Relaxed structures: amorphous Ta53Ti25Sr22 oxide

A learned potential made each cell by melting and quenching, and DFT then relaxed it at 0 K.

A cell of the glass, with its volume free (O68Sr7Ta18Ti8), relaxed in r2SCAN+rVV10:
101
Lattice="11.0752 0 0 0 11.0752 0 0 0 11.0752" pbc="T T T"
O 8.871 9.693 0.038
O 7.74 0.811 0.05
Ti 1.058 6.208 0.057
Ta 7.652 2.92 0.196
O 8.141 7.05 0.216
Ta 9.664 0.293 0.642
Ta 9.691 8.118 0.63
O 2.547 7.742 0.654
O 0.174 9.627 0.744
Sr 2.242 1.859 0.828
Ta 6.704 6.005 1.097
O 5.424 7.539 1.116
O 6.02 2.547 1.308
O 9.167 2.179 1.373
O 7.934 4.407 1.518
O 5.027 5.122 1.46
O 2.264 5.386 1.509
Sr 5.306 10.071 1.508
O 0.24 0.986 1.613
O 0.235 7.179 1.621
O 2.799 10.556 1.719
Ta 3.799 6.618 1.794
Ta 1.718 9.095 1.865
O 9.354 8.417 2.494
O 3.364 3.096 2.673
O 0.661 3.418 2.747
O 9.325 11.034 2.651
O 7.231 6.371 2.896
Ta 10.46 2.06 2.96
Ta 5.187 2.619 3.008
O 3.384 8.141 2.965
O 9.782 5.629 3.218
O 5.323 0.812 3.266
Ta 2.16 4.569 3.394
Ti 8.267 4.647 3.382
Ti 10.791 7.105 3.437
O 0.824 8.936 3.528
O 3.69 5.762 3.599
O 6.547 3.727 3.804
O 9.187 3.131 3.911
Ta 9.051 9.745 4.035
O 1.057 6.036 4.095
O 7.287 9.047 4.17
O 11.063 1.284 4.623
O 9.535 7.756 4.796
Ti 3.861 7.749 4.896
O 8.318 0.241 5.017
Ta 7.416 7.206 5.026
O 4.584 2.84 5.052
O 2.058 3.792 5.128
O 5.564 7.116 5.054
O 7.921 5.293 5.206
O 3.988 9.443 5.211
O 10.25 9.948 5.548
Sr 5.934 0.11 5.569
Ti 6.471 3.891 5.806
Sr 1.799 10.572 5.78
Sr 10.726 4.392 5.933
Ti 9.815 0.848 5.966
O 6.795 2.346 6.32
O 3.112 7.013 6.403
Ta 3.434 3.382 6.488
O 9.413 2.458 6.72
O 7.825 7.694 6.708
O 4.989 4.645 6.809
Ta 10.287 8.192 6.793
O 2.513 1.776 6.983
O 0.968 8.681 7.024
O 10.323 6.352 7.142
O 10.819 0.519 7.518
O 2.529 4.761 7.605
O 7.247 4.581 7.736
O 3.54 10.581 7.769
O 6.155 10.552 7.893
O 5.254 7.675 8.011
O 4.521 2.676 8.099
Ta 3.5 6.658 8.232
O 0.134 3.399 8.291
O 9.633 8.785 8.373
O 8.236 0.905 8.512
Ta 9.854 1.966 8.594
Ta 4.868 9.365 8.732
Ta 3.28 1.144 8.794
Ta 5.804 4.068 8.761
Sr 8.503 6.431 8.815
O 3.153 8.356 9.104
Ti 1.498 4.201 9.185
O 4.613 5.468 9.297
Sr 0.764 9.617 9.268
Ti 6.719 0.469 9.44
O 2.032 6.113 9.551
O 6.483 2.439 9.686
O 2.588 2.932 9.752
O 2.05 0.424 9.939
O 4.755 0.652 9.878
O 9.011 3.14 9.911
O 10.468 0.852 10.127
O 5.957 9.616 10.244
O 10.734 7.24 10.327
O 6.811 4.748 10.482
O 0.517 4.559 10.794

A cell of the glass, with its volume free (O69Sr8Ta18Ti8), relaxed in r2SCAN+rVV10:
103
Lattice="11.2919 0 0 0 11.2919 0 0 0 11.2919" pbc="T T T"
Ta 10.23 9.849 0
O 1.88 4.925 0.185
Ta 5.063 0.553 0.25
Ta 3.399 3.72 0.432
O 4.903 2.389 0.504
O 0.741 9.93 0.528
O 0.144 2.261 0.734
O 9.266 3.993 0.745
Ti 11.179 4.291 0.691
O 5.553 9.811 0.739
O 4.813 6.647 0.751
Sr 8.825 1.546 0.874
O 3.033 8.551 0.897
O 3.248 11.289 0.853
O 6.826 5.246 1.377
O 10.664 5.962 1.35
O 8.452 7.657 1.502
Ti 8.824 5.763 1.615
O 9.391 10.29 1.606
O 2.642 2.416 1.759
Ti 2.274 10.031 1.816
O 4.049 4.667 2.036
Sr 1.636 6.721 2.055
O 5.755 0.522 2.186
Ta 0.93 2.03 2.467
O 0.812 4.081 2.542
Ta 5.033 6.26 2.732
O 1.01 0.102 2.802
O 5.841 8.08 2.787
Ti 8.69 8.847 2.823
O 10.094 2.065 2.923
Ta 5.668 10.044 2.99
O 1.496 8.951 3.141
O 3.735 10.11 3.246
Sr 4.945 2.716 3.416
O 8.568 5.526 3.369
O 10.411 8.68 3.486
O 7.544 10.098 3.463
O 3.605 6.808 3.672
O 5.965 5.145 3.985
O 0.222 6.211 4.06
Ta 0.404 10.058 4.31
O 3.4 1.269 4.421
O 0.784 2.344 4.427
Ti 0.879 4.367 4.413
O 8.421 7.784 4.54
O 8.072 2.053 4.643
Ta 10.073 2.015 4.802
O 10.445 0.161 4.89
O 5.538 10.496 4.892
O 2.417 4.651 5.032
Ta 7.447 5.917 5.071
Ta 10.372 7.284 5.068
Ta 3.665 11.015 5.255
O 10.502 3.914 5.414
O 1.834 10.433 5.416
O 5.519 2.465 5.827
O 11.043 8.923 5.841
O 6.238 7.014 5.909
O 9.18 6.068 6
Sr 3.684 6.457 6.239
Ta 7.259 2.517 6.316
O 7.364 4.384 6.285
Sr 7.236 9.239 6.27
O 0.125 6.54 6.664
O 3.832 9.056 6.694
O 9.355 2.052 6.794
Ti 10.526 4.95 7.013
O 3.901 0.382 7.058
O 0.63 4.118 7.816
O 6.911 1.537 7.986
O 0.388 1.058 8.142
O 3.291 4.715 8.056
O 8.457 7.934 8.082
O 8.788 10.927 8.074
Sr 4.428 2.533 8.249
Sr 0.466 8.428 8.245
O 9.258 4.879 8.302
Ta 3.872 10.08 8.256
O 6.049 10.099 8.317
Ta 9.926 1.161 8.418
O 2.109 10.127 8.77
Ti 7.189 11.225 9.045
Ta 1.802 4.774 9.178
O 1.618 6.574 9.169
O 4.125 8.55 9.518
O 9.28 2.393 9.71
O 4.322 0.311 9.763
Ti 9.057 4.252 9.948
Ta 8.33 7.885 9.856
O 7.137 4.041 9.983
O 2.619 2.961 10.065
O 11.041 4.474 10.2
O 10.31 0.102 10.28
Sr 1.583 0.704 10.278
O 6.382 7.391 10.271
O 10.257 8.183 10.309
O 8.175 9.689 10.395
O 4.644 4.67 10.547
O 6.856 0.655 10.742
O 8.46 6.053 10.694
Ta 6.339 5.484 10.896
Ta 4.67 8.345 11.245

A cell of the glass, with its volume free (O70Sr7Ta18Ti9), relaxed in r2SCAN+rVV10:
104
Lattice="11.3111 0 0 0 11.3111 0 0 0 11.3111" pbc="T T T"
O 2.741 2.41 0.103
O 7.515 10.644 0.137
Ti 1.502 5.764 0.421
O 11.294 1.749 0.53
O 9.276 4.101 0.677
O 1.827 0.038 0.818
Ta 5.24 5.038 0.862
O 7.906 1.954 1.321
Ta 11.076 3.443 1.367
O 3.159 5.015 1.376
O 4.987 3.129 1.531
Ta 8.881 5.926 1.467
O 6.913 5.874 1.619
O 0.26 9.434 1.598
Ti 3.07 3.105 1.74
Ti 0.163 0.019 1.812
Ta 7.74 0.07 1.827
O 10.984 5.646 1.831
O 5.418 8.905 1.774
Sr 3.006 9.596 1.939
O 2.001 7.149 1.983
O 9.61 11.261 2.046
O 9.405 7.613 2.21
Ta 0.035 7.697 2.213
O 5.836 0.447 2.388
O 1.344 3.52 2.356
O 10.131 2.676 2.853
O 4.923 5.44 2.957
O 7.721 9.881 3.113
Ti 5.365 1.982 3.209
Ti 3.306 6.423 3.199
O 3.553 2.251 3.343
O 8.531 4.96 3.319
O 0.695 0.074 3.409
Ta 6.148 8.888 3.443
O 6.613 3.408 3.536
Ti 6.703 5.449 3.715
Ta 8.533 2.913 3.796
O 6.98 7.286 3.824
O 4.227 7.936 4.008
O 0.266 7.971 3.965
O 7.944 1.11 4.101
Sr 10.029 10.156 4.437
O 2.47 5.707 4.486
O 5.505 9.968 4.977
O 5.422 1.554 5.094
O 9.183 3.365 5.416
Sr 3.764 3.897 5.537
O 6.258 5.297 5.453
O 2.559 9.11 5.664
O 9.618 8.117 5.774
Sr 0.149 6.316 5.886
Ta 6.767 0.537 6.016
Ta 4.449 8.568 6.016
O 1.471 3.264 6.125
O 8.093 10.411 6.111
O 6.581 8.122 6.487
O 4.545 6.826 6.645
O 0.395 11.185 6.744
O 7.745 1.861 6.765
Ti 2.094 10.321 6.931
O 2.711 0.801 6.952
Ta 8.486 8.697 7.083
Ta 1.097 1.871 7.191
Ta 6.586 6.208 7.182
O 10.246 4.67 7.348
Ta 8.987 3.348 7.426
O 10.435 1.827 7.526
O 4.104 9.741 7.503
O 7.421 4.457 7.571
O 6.049 0.24 7.799
O 8.32 6.862 7.764
O 3.997 4.5 7.918
O 9.944 9.519 8.082
O 0.568 6.99 8.252
Ti 10.324 11.254 8.328
O 1.73 9.459 8.521
O 1.616 2.349 8.949
O 5.913 6.406 8.946
O 3.468 7.657 8.943
O 7.49 9.322 8.879
O 8.715 0.401 9.1
Sr 4.35 2.279 9.095
Ta 4.119 5.752 9.289
O 8.975 3.219 9.438
Sr 10.178 5.688 9.513
Ti 1.537 7.679 9.499
Ta 3.612 9.64 9.512
Ta 6.99 11.023 9.451
O 0.15 0.121 9.697
O 3.048 0.195 9.723
O 2.311 5.911 10.107
O 6.564 1.655 10.154
O 5.325 10.042 10.15
O 4.442 4.286 10.466
Ta 1.565 1.101 10.579
Ta 7.825 2.875 10.907
O 6.775 4.326 11.037
Sr 6.717 8.056 10.976
O 2.693 8.96 10.954
O 0.531 4.357 11.099
O 8.706 6.654 11.109
O 0.481 7.207 11.091
O 4.788 6.608 11.276

A cell of the glass, with its volume free (O69Sr8Ta18Ti8), relaxed in r2SCAN+rVV10:
103
Lattice="11.0805 0 0 0 11.0805 0 0 0 11.0805" pbc="T T T"
O 0.29 0.441 0.238
Ti 8.077 2.618 0.29
O 9.172 9.773 0.422
O 8.931 4.494 0.474
O 6.659 1.335 0.586
O 2.706 1.526 0.58
O 2.21 7.761 0.555
Ti 3.182 9.585 0.569
Ta 4.744 1.557 0.845
O 4.802 3.435 0.91
O 4.486 10.651 1.208
O 0.113 3.125 1.308
O 11.009 7.98 1.536
Ta 10.779 10.027 1.454
O 5.062 6.273 1.719
O 1.663 9.869 1.744
Ta 1.265 1.784 1.806
Ta 3.732 4.91 1.777
Sr 6.851 9.622 1.773
O 8.719 2.374 2
O 2.475 3.396 2.351
O 10.302 5.84 2.506
O 8.071 7.586 2.536
O 10.863 0.62 2.611
Ta 9.708 4.037 2.558
Ti 1.786 7.745 2.568
O 2.379 6.01 2.662
O 4.691 1.578 2.825
O 9.851 9.522 3.076
O 3.352 8.525 3.193
Ta 9.758 7.521 3.269
O 8.111 4.454 3.394
O 4.606 4.229 3.458
O 7.71 11.03 3.642
O 2.013 1.426 3.652
Sr 6.835 2.33 3.758
Sr 6.479 6.185 3.793
Ta 3.509 2.661 3.936
Ti 9.406 0.383 3.959
O 0.679 7.693 3.957
O 10.743 3.639 4.114
O 5.926 8.864 4.162
O 8.937 2.017 4.823
Ta 4.245 8.608 4.833
O 9.21 7.305 5.085
O 4.548 6.756 5.238
O 4.792 2.124 5.397
O 3.854 10.474 5.448
O 9.973 10.717 5.425
O 2.746 3.567 5.52
Sr 1.568 5.826 5.505
Sr 7.819 9.427 5.743
Sr 1.124 0.578 5.861
Ta 9.762 3.394 5.857
O 2.414 8.32 6.062
O 8.043 4.527 6.187
O 10.341 5.317 6.18
O 6.998 7.039 6.193
Ti 4.779 0.516 6.537
O 5.621 4.571 6.603
O 11.061 2.55 6.79
Ta 8.802 6.316 6.846
O 6.414 11.071 6.765
Ta 3.994 3.509 7.045
O 3.502 5.546 7.142
Ta 5.354 6.52 7.173
O 4.73 8.367 7.156
O 3.253 1.643 7.343
O 8.507 2.56 7.556
Ta 2.869 8.948 7.729
O 5.717 2.476 7.781
Ta 7.122 3.761 7.835
O 1.313 10.134 7.817
O 9.148 7.925 7.886
O 1.301 4.868 7.999
O 4.006 10.581 8.126
O 7.092 5.851 8.249
O 9.318 5.205 8.572
O 2.327 7.532 8.828
O 3.523 3.723 8.888
O 9.758 10.605 8.852
Sr 7.181 0.635 9.02
O 4.717 6.387 9.049
Ti 3.202 0.917 9.121
O 1.312 1.429 9.112
Ta 2.632 5.516 9.053
Sr 10.912 3.415 9.291
Ta 0.479 10.85 9.472
Ta 9.079 8.906 9.633
O 7.341 9.334 9.604
O 7.239 3.791 9.816
O 4.713 1.286 9.957
O 2.494 10.354 10.101
Ta 8.251 5.602 10.156
O 0.19 9.008 10.191
O 9.107 1.832 10.288
O 0.992 5.66 10.358
O 9.497 7.116 10.465
O 6.826 6.609 10.829
Ti 4.997 6.769 10.91
Ti 0.591 7.293 10.924
O 3.457 5.465 10.999
O 4.627 8.482 11.039

A cell of the glass, with its volume free (O70Sr7Ta18Ti9), relaxed in r2SCAN+rVV10:
104
Lattice="11.0851 0 0 0 11.0851 0 0 0 11.0851" pbc="T T T"
O 2.327 1.016 0.022
O 6.131 10.561 0.142
O 3.112 9.522 0.209
O 10.849 0.281 0.257
O 7.494 3.226 0.276
Ta 9.215 4.188 0.441
Ta 8.944 0.399 0.59
O 8.659 9.674 0.592
Sr 0.783 2.481 0.99
Ta 3.404 4.898 1.131
O 0.601 9.125 1.242
O 5.323 4.191 1.254
O 10.757 4.723 1.427
O 8.184 5.5 1.493
Ta 6.402 6.186 1.533
O 6.812 8.006 1.503
O 7.433 0.949 1.847
Ta 6.204 2.417 1.771
O 9.511 2.367 1.796
O 3.02 3.146 1.867
O 4.444 6.39 1.85
O 2.016 5.549 2.25
Sr 5.856 10.153 2.684
O 4.836 1.622 2.757
O 10.542 6.966 2.997
Ta 0.034 8.745 2.969
O 7.064 3.255 3.304
Ta 0.434 5.016 3.341
O 3.809 9.128 3.325
Ti 8.897 2.717 3.51
O 6.561 5.959 3.479
O 9.796 9.939 3.481
O 2.437 0.649 3.673
Ta 3.139 2.391 3.684
O 1.321 3.268 3.683
O 4.387 4.066 4.007
O 9.849 4.2 3.992
Sr 3.184 6.878 3.999
O 1.331 9.002 4.234
O 7.404 10.489 4.535
O 9.445 1.429 4.596
Ti 3.096 10.111 4.57
Ta 5.884 4.812 4.849
O 0.972 5.913 4.816
O 4.79 10.945 4.925
Sr 9.14 6.365 5.289
Ta 9.293 10.562 5.327
O 3.094 2.474 5.631
O 7.641 4.429 5.687
O 5.067 6.318 5.669
O 3.266 8.402 5.866
Ti 6.28 10.928 5.924
O 7.037 1.625 6.029
O 9.399 8.698 6.002
Sr 0.594 2.079 6.21
O 10.871 10.955 6.196
O 2.57 10.815 6.43
O 5.494 3.661 6.511
O 6.038 8.965 6.507
Ta 4.678 7.824 6.962
O 8.165 10.642 6.975
Ta 7.471 3.062 7.096
Ti 3.85 3.213 7.16
O 2.992 4.726 7.214
Sr 0.922 8.885 7.184
O 10.18 5.61 7.267
O 7.863 7.063 7.364
O 9.328 3.013 7.54
O 5.31 0.24 7.626
Ta 8.386 8.873 7.85
Ti 3.349 11.022 7.988
O 1.003 3.678 8.248
O 3.069 1.883 8.322
O 5.42 6.733 8.375
O 2.781 6.902 8.371
O 3.876 9.11 8.395
O 7.141 4.494 8.527
Ta 10.363 4.419 8.611
O 6.577 2.219 8.713
O 9.994 8.976 8.664
Ti 7.09 6.327 8.909
O 1.686 10.756 8.941
Ta 2.289 5.112 9.037
O 6.968 9.802 9.016
O 4.433 3.815 9.233
Ta 6.192 0.429 9.445
O 0.602 5.732 9.563
O 4.28 0.336 9.779
O 7.936 7.771 9.775
O 1.385 8.504 9.913
Ti 6.111 3.783 10.03
O 9.144 5.378 9.984
Ta 3.36 8.053 9.997
O 8.152 0.814 10.106
Ti 3.551 2.022 10.175
O 10.223 3.123 10.297
O 6.354 5.624 10.639
O 5.183 8.102 10.595
O 2.479 3.827 10.668
O 3.139 6.167 10.671
Sr 10.294 7.534 10.7
Ta 1.449 10.319 10.787
Ti 6.798 8.918 10.869
O 5.361 2.09 10.956

A cell of the glass, with its volume free (O69Sr8Ta18Ti8), relaxed in r2SCAN+rVV10:
103
Lattice="11.4664 0 0 0 11.4664 0 0 0 11.4664" pbc="T T T"
O 7.5 4.986 0.175
O 4.795 5.237 0.266
O 3.795 9.607 0.264
Ta 10.554 8.21 0.397
O 3.391 3.096 0.5
Ta 2.826 5.003 0.472
O 2.621 7.031 0.625
O 0.934 4.567 0.683
O 9.715 9.802 0.766
Ti 6.105 6.232 0.985
O 0.918 9.163 1.056
O 9.674 3.556 1.213
Ti 6.691 0.617 1.342
O 6.762 2.572 1.318
O 4.805 0.882 1.548
Ti 7.881 3.897 1.709
O 1.239 2.198 1.79
O 2.582 11.458 1.764
Ta 3.112 1.826 1.912
Ta 11.38 3.563 1.946
O 8.515 0.586 2.031
O 5.088 7.32 2.048
Ta 4.205 10.343 2.013
O 6.141 10.271 1.97
Sr 0.135 11.263 1.965
O 10.426 7.315 2.092
O 3.1 5.173 2.404
O 7.03 5.4 2.606
Ta 3.38 7.092 2.921
O 3.304 9.043 3.003
Sr 8.199 9.578 3.186
O 10.803 2.049 3.32
O 1.434 7.105 3.265
O 0.13 4.74 3.353
O 8.178 3.11 3.498
O 3.341 2.185 3.709
Ta 8.828 1.404 3.818
Ta 11.141 6.686 3.811
O 4.355 11.141 4.018
O 1.323 0.239 4.15
O 10.164 10.961 4.11
Ti 7.546 6.046 4.32
O 9.344 6.021 4.298
O 7.123 7.718 4.325
O 7.475 0.392 4.539
O 3.922 6.621 4.579
Sr 2.457 4.587 4.788
O 10.87 8.339 4.871
Ta 3.052 0.458 5.032
Ti 0.234 1.501 4.964
O 9.771 1.738 5.574
O 0.435 6.072 5.58
Ti 10.897 10.105 5.582
O 1.667 2.315 5.748
O 6.643 5.533 5.922
O 4.403 3.731 6.11
Sr 5.321 7.75 6.244
O 2.693 10.467 6.235
O 0.105 0.253 6.372
O 3.975 1.243 6.514
Sr 6.285 0.365 6.618
O 9.519 10.228 6.708
O 6.948 9.466 6.831
Ta 0.036 7.339 6.936
O 2.788 7.642 6.977
O 0.624 9.144 7.088
O 7.191 3.073 7.165
Ta 5.776 4.417 7.201
O 9.712 7.516 7.332
Ta 9.862 0.918 7.398
O 2.305 4.465 7.403
Ta 3.095 2.711 7.502
O 4.606 5.908 7.85
Ta 2.697 9.36 7.836
Ta 8.344 8.865 7.862
O 8.178 0.701 8.024
O 10.088 2.685 8.047
O 4.47 9.731 8.094
O 0.805 6.429 8.333
Ta 2.758 6.114 8.391
O 4.589 3.053 8.542
O 7.369 7.389 8.632
O 2.026 1.7 8.71
Ta 8.428 3.514 8.683
O 10.838 0.103 8.842
O 6.752 4.736 8.993
O 9.215 5.126 9.266
O 8.345 9.797 9.419
O 2.925 7.861 9.453
O 1.96 10.217 9.543
Ti 1.002 0.393 9.604
O 2.754 5.197 10.028
Ti 7.923 6.237 10.047
O 8.088 2.54 10.15
Sr 5.904 9.418 10.198
O 0.373 8.065 10.412
Sr 9.15 0.297 10.656
Sr 5.691 3.19 10.691
O 9.257 7.227 10.92
O 6.726 0.217 11.142
Ta 2.097 8.608 11.134
O 0.362 0.706 11.157
O 6.614 7.345 11.158
